Relaxed structures: W(110) on PbWO4(101) (scheelite structure)

The metal film is strained to fit the substrate, and the learned potential PET-MAD placed it. DFT then relaxed the substrate's upper half and the film's two nearest planes, with the rest of the film rigid.

The substrate's slab alone (32 O, 8 Pb and 8 W atoms), relaxed in r2SCAN+rVV10:
48
Lattice="2.0925 5.0349 0 -12.1148 5.0349 0 0 0 28.9367" pbc="T T F"
O -6.89 3.898 5.5
O 0.214 3.898 5.5
Pb -4.394 4.64 5.634
Pb -9.405 9.675 5.634
O -2.516 3.131 6.036
O -7.527 8.166 6.036
O -9.449 5.927 6.412
O -2.346 5.927 6.412
W -0.858 3.158 6.676
W -5.869 8.193 6.676
O -0.282 1.444 6.915
O -5.293 6.479 6.915
O -4.953 3.486 7.589
O -9.964 8.52 7.589
W -9.384 6.827 7.921
W -2.28 6.827 7.921
O -7.85 4.036 8.241
O -0.746 4.036 8.241
O -2.745 1.899 8.644
O -7.756 6.934 8.644
O -10.404 5.908 9.067
O -3.301 5.908 9.067
Pb -0.826 0.343 9.182
Pb -5.837 5.378 9.182
Pb -9.306 3.912 10.389
Pb -2.202 3.912 10.389
O -4.782 3.238 10.479
O -9.793 8.273 10.479
O -0.352 2.3 10.931
O -5.363 7.335 10.931
O -7.333 5.199 11.332
O -0.23 5.199 11.332
W -10.826 7.417 11.645
W -3.722 7.417 11.645
O -10.252 5.724 11.99
O -3.148 5.724 11.99
O -2.772 2.765 12.655
O -7.783 7.8 12.655
W -2.192 1.058 12.89
W -7.203 6.093 12.89
O -5.71 3.324 13.133
O -10.721 8.359 13.133
O -0.526 1.087 13.52
O -5.537 6.122 13.52
Pb -10.817 4.576 13.933
Pb -3.713 4.576 13.933
O -8.264 5.353 14.068
O -1.161 5.353 14.068

The strained film alone (40 W atoms), relaxed in r2SCAN+rVV10:
40
Lattice="2.0925 5.0349 0 -12.1148 5.0349 0 0 0 28.9367" pbc="T T F"
W -6.596 2.95 16.5
W -3.754 2.95 16.5
W -0.913 2.95 16.5
W -11.232 5.468 16.5
W -8.391 5.468 16.5
W -5.549 5.468 16.5
W -2.708 5.468 16.5
W 0.134 5.468 16.5
W -10.186 7.985 16.5
W -7.345 7.985 16.5
W -2.856 1.691 18.641
W -0.014 1.691 18.641
W -7.492 4.209 18.641
W -4.651 4.209 18.641
W -1.809 4.209 18.641
W 1.032 4.209 18.641
W -9.287 6.726 18.641
W -6.446 6.726 18.641
W -3.605 6.726 18.641
W -8.241 9.244 18.641
W -6.594 2.95 20.878
W -3.753 2.95 20.878
W -0.911 2.95 20.878
W -11.231 5.468 20.878
W -8.389 5.468 20.878
W -5.548 5.468 20.878
W -2.707 5.468 20.878
W 0.135 5.468 20.878
W -10.185 7.985 20.878
W -7.343 7.985 20.878
W -2.855 1.692 23.113
W -0.014 1.692 23.113
W -7.492 4.209 23.113
W -4.65 4.209 23.113
W -1.809 4.209 23.113
W 1.032 4.209 23.113
W -9.287 6.727 23.113
W -6.446 6.727 23.113
W -3.604 6.727 23.113
W -8.241 9.244 23.113
